Relaxed point defects in Si13Al4PC15N3 (P3)

Each is one defect in a periodic cell, named by the atoms that it adds and removes. Nearby atoms may have rearranged, and its site needn't be the most stable one. Unless it was free, the lattice is the bulk crystal's, which may come from another functional.

Si in place of one Al atom (Al27C105N21P7Si92, charge +1), relaxed in r2SCAN:
252
Lattice="13.352 -4.6253 0 10.6816 9.2505 0 0 0 15.13" pbc="T T T"
Si 13.352 -1.542 0
Si 0.01 -0.003 0.001
Si 10.675 -0.01 0.001
Si 16.018 0.007 0.001
Si 8.011 4.623 0
C 10.682 -3.077 1.823
C 2.665 1.54 1.823
C 8.012 1.542 1.826
C 13.356 1.539 1.824
C 18.692 1.542 1.827
C 10.681 6.169 1.826
C 16.022 6.168 1.825
C 13.352 -1.541 1.883
C 0 0.001 1.892
C 5.338 0.003 1.895
C 10.682 0.001 1.892
C 16.022 0 1.892
C 8.012 4.626 1.897
C 13.352 4.622 1.895
C 18.697 4.628 1.895
C 8.01 -1.54 1.96
C 5.34 3.084 1.961
C 10.682 3.083 1.961
C 16.024 3.084 1.961
C 21.364 3.085 1.961
C 13.351 7.708 1.96
Si 8.88 -3.071 2.5
Si 14.232 -3.087 2.492
Si 6.245 -1.532 2.497
Si 11.573 -1.531 2.492
Si 3.561 -0.024 2.5
Si 8.896 -0.017 2.499
Si 14.251 -0.007 2.492
Si 6.214 1.552 2.498
Si 11.555 1.555 2.498
Si 16.9 1.555 2.499
Si 3.581 3.092 2.498
Si 8.917 3.093 2.498
Si 14.263 3.096 2.5
Si 19.6 3.093 2.498
Si 6.231 4.607 2.499
Si 11.571 4.606 2.498
Si 16.914 4.609 2.497
Si 22.25 4.604 2.498
Si 8.885 6.177 2.499
Si 14.227 6.175 2.497
Si 11.589 7.713 2.498
N 8.918 -3.09 4.273
N 14.249 -3.079 4.258
N 16.898 -1.55 4.271
N 6.214 -1.548 4.273
N 11.57 -1.548 4.258
N 3.559 0.02 4.273
N 8.905 0.019 4.272
N 14.236 0.007 4.258
N 6.248 1.533 4.273
N 11.587 1.535 4.271
N 16.926 1.531 4.272
N 8.886 3.077 4.273
N 14.226 3.075 4.273
N 19.566 3.076 4.273
N 6.231 4.644 4.274
N 11.572 4.647 4.273
N 16.914 4.645 4.273
N 22.252 4.645 4.271
N 8.916 6.16 4.274
N 14.256 6.158 4.273
N 11.554 7.705 4.272
Al 12.463 -3.083 4.998
Al 4.445 -1.54 5.002
Al 9.788 -1.538 4.995
Al 15.132 -1.54 4.998
Al 1.779 -0.002 4.995
Al 7.122 -0.005 5.001
Al 12.46 0 4.998
Al 17.805 -0.004 5
Al 4.458 1.544 5
Al 9.794 1.548 5
Al 15.135 1.543 4.995
Al 7.117 3.086 5
Al 12.457 3.09 5
Al 17.797 3.087 5.001
Al 9.791 4.622 5
Al 15.134 4.621 5.001
Al 20.471 4.62 5
Al 7.124 6.17 5
Al 12.465 6.172 5.001
Al 17.806 6.172 5.002
Al 9.785 7.71 5
C 12.462 -3.082 6.957
C 4.45 -1.54 6.963
C 9.793 -1.541 6.956
C 15.132 -1.541 6.958
C 1.779 0.003 6.956
C 7.122 0.001 6.962
C 12.462 0.001 6.957
C 17.803 0 6.961
C 4.451 1.543 6.961
C 9.792 1.544 6.961
C 15.131 1.542 6.956
C 7.121 3.085 6.961
C 12.461 3.086 6.961
C 17.802 3.084 6.962
C 9.791 4.626 6.96
C 15.132 4.626 6.963
C 20.473 4.625 6.961
C 7.121 6.168 6.961
C 12.462 6.169 6.962
C 17.803 6.168 6.963
C 9.79 7.711 6.961
Si 8.9 -3.081 7.564
Si 14.24 -3.082 7.56
Si 6.233 -1.539 7.566
Si 11.573 -1.539 7.56
Si 3.56 0.001 7.564
Si 8.903 0 7.563
Si 14.243 0 7.56
Si 6.23 1.545 7.565
Si 11.569 1.546 7.563
Si 16.91 1.543 7.563
Si 3.563 3.086 7.564
Si 8.903 3.087 7.564
Si 14.243 3.086 7.564
Si 19.584 3.085 7.565
Si 6.231 4.624 7.564
Si 11.571 4.626 7.565
Si 16.912 4.624 7.567
Si 22.252 4.623 7.564
Si 8.899 6.169 7.564
Si 14.24 6.17 7.567
Si 11.573 7.713 7.563
C 8.901 -3.082 9.474
C 14.239 -3.082 9.468
C 6.234 -1.54 9.475
C 11.575 -1.54 9.467
C 3.559 -0.002 9.474
C 8.904 -0.004 9.473
C 14.243 -0.003 9.468
C 6.23 1.543 9.473
C 11.57 1.544 9.473
C 16.909 1.541 9.473
C 3.564 3.084 9.473
C 8.904 3.085 9.472
C 14.244 3.083 9.474
C 19.585 3.084 9.473
C 6.231 4.622 9.472
C 11.571 4.624 9.473
C 16.913 4.622 9.475
C 22.252 4.622 9.473
C 8.899 6.168 9.471
C 14.239 6.169 9.475
C 11.574 7.712 9.473
Si 13.351 -4.623 10.076
Si 10.684 -3.082 10.066
Si 8.012 -1.541 10.093
Si 13.352 -1.541 10.075
Si 5.341 0.001 10.08
Si 10.684 0.001 10.076
Si 16.022 -0.002 10.077
Si 2.669 1.543 10.066
Si 8.013 1.542 10.068
Si 13.352 1.54 10.066
Si 18.692 1.541 10.068
Si 5.344 3.084 10.092
Si 10.681 3.086 10.092
Si 16.023 3.083 10.093
Si 21.362 3.082 10.092
Si 8.012 4.626 10.079
Si 13.351 4.626 10.08
Si 18.694 4.625 10.08
Si 10.681 6.169 10.068
Si 16.022 6.168 10.07
Si 13.352 7.709 10.094
C 13.35 -4.622 11.99
C 10.688 -3.082 11.961
C 8.012 -1.542 12.027
C 13.352 -1.543 12.006
C 5.339 0.003 11.987
C 10.686 -0.001 11.99
C 16.02 -0.005 11.99
C 2.665 1.544 11.961
C 8.015 1.54 11.956
C 13.351 1.534 11.961
C 18.691 1.537 11.955
C 5.344 3.082 12.024
C 10.681 3.085 12.024
C 16.024 3.081 12.027
C 21.362 3.08 12.024
C 8.011 4.624 11.984
C 13.35 4.62 11.987
C 18.698 4.624 11.987
C 10.68 6.169 11.955
C 16.023 6.165 11.957
C 13.351 7.708 12.027
Si 12.449 -3.087 12.584
Si 9.813 -1.552 12.6
Si 15.143 -1.552 12.584
Si 1.778 0.022 12.6
Si 7.118 0.028 12.599
Si 12.466 0.013 12.584
Si 17.802 0.022 12.598
Si 4.427 1.531 12.597
Si 9.772 1.529 12.598
Si 15.113 1.528 12.6
Si 20.449 1.523 12.6
Si 7.149 3.071 12.6
Si 12.483 3.068 12.597
Si 17.83 3.071 12.6
Si 9.788 4.654 12.6
Si 15.129 4.651 12.6
Si 20.476 4.65 12.597
Si 12.439 6.149 12.6
Si 17.782 6.15 12.6
Si 9.812 7.698 12.599
Si 15.157 7.698 12.599
C 12.402 -3.09 14.528
C 9.913 -1.588 14.507
C 15.167 -1.592 14.529
C 1.759 0.127 14.507
C 7.093 0.14 14.503
C 12.488 0.054 14.529
C 17.772 0.124 14.503
C 20.361 1.448 14.503
C 4.324 1.474 14.501
C 9.698 1.451 14.502
C 15.032 1.457 14.506
C 7.257 3.03 14.504
C 12.582 3.005 14.501
C 17.94 3.036 14.503
C 9.769 4.767 14.504
C 15.108 4.759 14.503
C 20.48 4.767 14.502
C 12.354 6.07 14.503
C 17.698 6.076 14.502
C 9.916 7.672 14.503
C 15.262 7.661 14.502
P 10.677 -3.067 15.105
Al 7.997 -1.541 15.108
Si 5.331 0.006 15.128
P 2.659 1.527 15.105
P 8.016 1.538 15.099
P 13.37 1.536 15.105
P 18.69 1.538 15.099
Al 5.349 3.084 15.111
Al 10.677 3.089 15.111
Al 16.031 3.093 15.109
Al 21.36 3.075 15.11
Si 13.349 4.611 15.128
Si 18.705 4.627 15.128
P 10.683 6.17 15.099
P 16.023 6.165 15.097
Al 13.357 7.695 15.108

Si in place of one P atom (Al28C105N21P6Si92, charge -1), relaxed in r2SCAN:
252
Lattice="13.352 -4.6253 0 10.6816 9.2505 0 0 0 15.13" pbc="T T T"
C 10.683 -3.084 1.827
C 8.012 1.541 1.825
C 13.352 1.545 1.826
C 18.691 1.542 1.827
C 10.679 6.167 1.826
C 16.022 6.17 1.827
C 5.343 0.002 1.9
C 10.684 0 1.896
C 16.021 0.002 1.9
C 2.67 1.543 1.904
C 8.01 4.625 1.896
C 13.352 4.628 1.897
C 18.693 4.626 1.898
C 10.681 9.249 1.9
C 8.013 -1.542 1.965
C 13.352 -1.544 1.969
C 5.338 3.085 1.969
C 10.681 3.084 1.963
C 16.022 3.087 1.965
C 21.36 3.083 1.965
C 13.354 7.711 1.969
Si 8.888 -3.074 2.496
Si 14.242 -3.076 2.509
Si 6.246 -1.528 2.496
Si 11.593 -1.535 2.497
Si 3.554 -0.004 2.509
Si 8.902 -0.019 2.496
Si 14.243 -0.021 2.496
Si 16.893 1.548 2.496
Si 6.211 1.552 2.496
Si 11.557 1.552 2.495
Si 3.567 3.08 2.509
Si 8.916 3.091 2.495
Si 14.258 3.094 2.496
Si 19.597 3.09 2.496
Si 6.226 4.604 2.497
Si 11.571 4.608 2.495
Si 16.911 4.61 2.496
Si 22.258 4.605 2.496
Si 8.884 6.176 2.496
Si 14.226 6.183 2.497
Si 11.59 7.721 2.495
N 14.245 -3.092 4.295
N 6.216 -1.55 4.276
N 11.553 -1.55 4.277
N 16.902 -1.538 4.295
N 3.568 0.009 4.295
N 8.9 0.02 4.275
N 14.242 0.018 4.278
N 6.245 1.535 4.277
N 11.587 1.534 4.274
N 16.928 1.536 4.277
N 8.885 3.076 4.274
N 14.226 3.075 4.275
N 19.566 3.077 4.275
N 6.231 4.648 4.278
N 11.572 4.645 4.274
N 16.913 4.646 4.275
N 22.252 4.644 4.276
N 8.917 6.16 4.275
N 14.259 6.158 4.278
N 19.598 6.158 4.274
N 11.557 7.702 4.277
Al 12.463 -3.08 5.003
Al 4.447 -1.54 5.004
Al 9.785 -1.538 4.996
Al 15.128 -1.542 5.003
Al 1.782 -0.002 5.002
Al 7.119 -0.003 4.997
Al 12.462 -0.006 4.997
Al 17.803 -0.001 5.003
Al 4.452 1.547 5.003
Al 9.795 1.546 4.996
Al 15.136 1.544 4.997
Al 7.114 3.087 4.997
Al 12.457 3.087 4.997
Al 17.796 3.088 4.995
Al 9.791 4.621 4.996
Al 15.132 4.62 4.996
Al 20.474 4.621 4.995
Al 7.126 6.172 4.996
Al 12.467 6.173 4.997
Al 17.807 6.172 4.996
Al 9.788 7.714 4.997
C 12.46 -3.082 6.966
C 4.451 -1.541 6.966
C 9.79 -1.54 6.959
C 15.131 -1.54 6.966
C 1.78 0.001 6.965
C 7.12 0.001 6.96
C 12.461 0 6.96
C 17.803 0.003 6.966
C 4.451 1.544 6.966
C 9.791 1.543 6.96
C 15.133 1.543 6.961
C 20.474 1.544 6.959
C 7.12 3.086 6.961
C 12.461 3.085 6.96
C 17.802 3.086 6.958
C 9.791 4.627 6.96
C 15.133 4.626 6.959
C 20.472 4.627 6.958
C 12.463 6.168 6.961
C 17.803 6.168 6.958
C 9.791 7.711 6.96
Si 8.899 -3.081 7.563
Si 14.241 -3.081 7.571
Si 6.233 -1.54 7.565
Si 11.572 -1.54 7.566
Si 16.914 -1.539 7.571
Si 3.56 0.001 7.571
Si 8.9 -0.001 7.564
Si 14.242 -0.001 7.567
Si 6.228 1.545 7.567
Si 11.57 1.544 7.565
Si 16.912 1.546 7.566
Si 8.902 3.086 7.564
Si 14.245 3.086 7.564
Si 19.584 3.087 7.563
Si 6.231 4.626 7.566
Si 11.572 4.626 7.565
Si 16.913 4.625 7.563
Si 22.252 4.625 7.566
Si 8.899 6.171 7.564
Si 14.241 6.169 7.566
Si 11.574 7.712 7.567
C 8.899 -3.082 9.47
C 14.239 -3.082 9.476
C 6.235 -1.542 9.47
C 11.572 -1.54 9.47
C 3.562 -0.003 9.476
C 8.9 -0.003 9.471
C 14.241 -0.003 9.472
C 6.229 1.544 9.472
C 11.569 1.543 9.472
C 16.911 1.546 9.47
C 3.563 3.086 9.476
C 8.904 3.085 9.472
C 14.245 3.084 9.471
C 19.585 3.085 9.47
C 6.232 4.624 9.47
C 11.572 4.623 9.472
C 16.913 4.623 9.47
C 22.251 4.622 9.47
C 8.9 6.17 9.471
C 14.241 6.167 9.47
C 11.575 7.71 9.472
Si 10.681 -3.083 10.07
Si 8.011 -1.542 10.095
Si 13.35 -1.542 10.099
Si -0.002 0 10.085
Si 5.343 -0.001 10.085
Si 10.681 0 10.082
Si 16.023 0.003 10.085
Si 2.67 1.543 10.086
Si 8.009 1.542 10.072
Si 13.353 1.541 10.072
Si 18.692 1.543 10.07
Si 5.341 3.086 10.099
Si 10.682 3.084 10.095
Si 16.023 3.085 10.095
Si 21.363 3.085 10.095
Si 8.011 4.627 10.082
Si 13.353 4.626 10.082
Si 18.693 4.626 10.081
Si 10.682 6.169 10.073
Si 16.023 6.168 10.07
Si 13.354 7.709 10.099
C 10.68 -3.086 11.955
C 8.014 -1.546 12.023
C 13.348 -1.543 12.018
C 5.347 -0.005 11.978
C 10.68 -0.001 11.984
C 16.023 0.006 11.979
C 2.67 1.541 11.966
C 8.011 1.54 11.957
C 13.352 1.541 11.957
C 18.692 1.542 11.955
C 5.343 3.086 12.018
C 10.682 3.082 12.023
C 16.024 3.086 12.023
C 21.36 3.082 12.023
C 8.012 4.626 11.984
C 13.354 4.623 11.984
C 18.693 4.624 11.983
C 10.682 6.166 11.957
C 16.024 6.166 11.955
C 13.354 7.705 12.018
C 10.676 9.246 11.979
Si 12.443 -3.1 12.605
Si 4.475 -1.55 12.605
Si 9.816 -1.555 12.605
Si 15.154 -1.544 12.621
Si 1.772 0.019 12.621
Si 7.12 0.022 12.607
Si 12.46 0.022 12.604
Si 17.798 0.024 12.605
Si 4.438 1.524 12.62
Si 9.77 1.526 12.604
Si 15.113 1.53 12.607
Si 20.449 1.526 12.604
Si 7.142 3.074 12.604
Si 12.486 3.072 12.605
Si 17.826 3.072 12.605
Si 9.789 4.651 12.604
Si 15.131 4.653 12.605
Si 20.471 4.651 12.605
Si 12.443 6.154 12.604
Si 17.781 6.152 12.605
Si 9.811 7.698 12.607
C 12.356 -3.176 14.506
C 9.925 -1.594 14.506
C 15.228 -1.536 14.485
C 1.727 0.078 14.485
C 7.121 0.12 14.508
C 12.437 0.139 14.505
C 17.777 0.136 14.506
C 20.362 1.45 14.505
C 4.408 1.454 14.484
C 9.689 1.455 14.505
C 15.027 1.48 14.508
C 7.255 3.033 14.504
C 12.587 3.036 14.505
C 17.93 3.034 14.507
C 9.769 4.756 14.505
C 15.109 4.766 14.506
C 20.451 4.758 14.507
C 12.353 6.074 14.504
C 17.698 6.079 14.506
C 9.897 7.647 14.508
C 15.264 7.662 14.506
P 10.689 -3.088 15.096
Al 8.02 -1.546 15.11
Al 13.364 -1.542 15.107
Si 5.348 0.013 15.12
Si 10.685 -0.001 15.127
Si 16.006 -0.002 15.12
Si 2.671 1.54 15.106
P 8.014 1.538 15.093
P 13.353 1.544 15.094
P 18.688 1.536 15.096
Al 5.336 3.072 15.107
Al 10.681 3.083 15.108
Al 16.021 3.092 15.111
Al 21.356 3.077 15.11
Si 8.01 4.619 15.127
Si 13.348 4.627 15.127
Si 18.692 4.623 15.128
P 10.679 6.164 15.094
P 16.022 6.173 15.096
Al 13.345 7.718 15.107
Si 10.69 9.235 15.12
